Relaxed point defects in Cr2BeO4 (Pnma)

Each is one defect in a periodic cell, named by the atoms that it adds and removes. Nearby atoms may have rearranged, and its site needn't be the most stable one. Unless it was free, the lattice is the bulk crystal's, which may come from another functional.

One interstitial H atom (Be8Cr16HO32, net moment 1 μB), relaxed in r2SCAN+U with the lattice free:
57
Lattice="9.8438 -0.0079 4.5618 -9.8241 -5.6921 -0.0329 19.6919 -0.0753 -0.0089" pbc="T T T"
Cr 0.1 -2.894 0.005
Cr 16.958 -1.397 0.104
Be -4.02 -4.321 0.301
Be 5.793 -4.262 0.288
O 14.173 -4.356 1.009
O 4.299 -4.278 1.026
O 18.815 -1.56 0.993
O 8.939 -1.506 1.001
O 11.466 -5.651 1.142
O -3.309 -5.607 1.063
O 1.617 -5.616 1.141
O 6.451 -5.501 1.103
O 16.398 -3.129 1.05
O 6.521 -2.994 1.07
O 9.262 -4.389 1.165
O -0.57 -4.323 1.19
O 11.459 -3.063 1.158
O 1.647 -3.027 1.184
O 13.86 -1.476 1.246
O 4.007 -1.448 1.248
Be 10.773 -4.362 1.92
Be 0.934 -4.331 1.938
Cr 7.573 -4.397 2.172
Cr 14.788 -2.919 2.243
Cr 12.129 -1.484 2.245
Cr 4.897 -5.705 2.262
Cr -2.257 -4.303 2.264
Cr 4.924 -2.863 2.276
Cr 21.972 -1.508 2.256
Cr 4.903 -0.019 2.285
Be 18.794 -1.53 2.565
Be 8.968 -1.41 2.566
O 15.685 -4.353 3.271
O 5.86 -4.295 3.287
O 8.396 -2.952 3.282
O 10.453 -1.48 3.298
O 20.295 -1.509 3.309
O 8.272 -0.178 3.329
O 18.086 -0.228 3.323
O 13.179 -2.773 3.433
O 18.092 -2.808 3.352
O 0.924 -4.3 3.508
O 10.787 -4.344 3.5
O 3.314 -2.727 3.455
O 15.36 -1.475 3.491
O 5.483 -1.437 3.511
O 13.129 -0.189 3.48
O 22.989 -0.211 3.463
H 7.656 -3.031 3.924
Be 13.854 -1.478 4.231
Be 23.691 -1.505 4.231
Cr 2.651 -4.291 4.524
Cr 12.508 -4.33 4.511
Cr 19.7 -2.945 4.525
Cr 17.039 -1.477 4.547
Cr 9.844 -0.052 4.547
Cr 19.686 -0.078 4.539
